Relaxed crystal structures

Cu2CdGeTe3Se (Cm), relaxed in r2SCAN+rVV10:
{"group": "Cm", "cell": {"a": 8.551, "b": 8.571, "c": 7.204, "beta": 125.84}, "sites": [["Cu", "4b", 0, 0.2371, 0], ["Cd", "2a", 0.4848, 0, 0.4767], ["Ge", "2a", 0.0068, 0, 0.4819], ["Te", "2a", 0.6279, 0, 0.2079], ["Te", "4b", 0.1343, 0.2369, 0.7634], ["Se", "2a", 0.099, 0, 0.2199]]}

Cu2ZnGeTe3S (Cm), relaxed in r2SCAN+rVV10:
{"group": "Cm", "cell": {"a": 8.185, "b": 8.263, "c": 7.051, "beta": 124.96}, "sites": [["Cu", "4b", 0, 0.2235, 0], ["Zn", "2a", 0.4656, 0, 0.4591], ["Ge", "2a", 0.006, 0, 0.4674], ["Te", "2a", 0.6131, 0, 0.2034], ["Te", "4b", 0.1221, 0.2503, 0.7407], ["S", "2a", 0.1121, 0, 0.2247]]}

Cu2CdSiTe3S (Cm), relaxed in r2SCAN+rVV10:
{"group": "Cm", "cell": {"a": 8.391, "b": 8.439, "c": 6.99, "beta": 125.6}, "sites": [["Cu", "4b", 0, 0.2246, 0], ["Cd", "2a", 0.4723, 0, 0.4594], ["Si", "2a", 0.0063, 0, 0.4618], ["Te", "2a", 0.6333, 0, 0.1969], ["Te", "4b", 0.1284, 0.2306, 0.7449], ["S", "2a", 0.092, 0, 0.2216]]}

Cu2CdGeS4 (I-42m), relaxed in r2SCAN+rVV10:
{"group": "I-42m", "cell": {"a": 5.477, "c": 10.409}, "sites": [["Cu", "4d", 0, 0.5, 0.25], ["Cd", "2a", 0, 0, 0], ["Ge", "2b", 0, 0, 0.5], ["S", "8i", 0.273, 0.273, 0.1341]]}
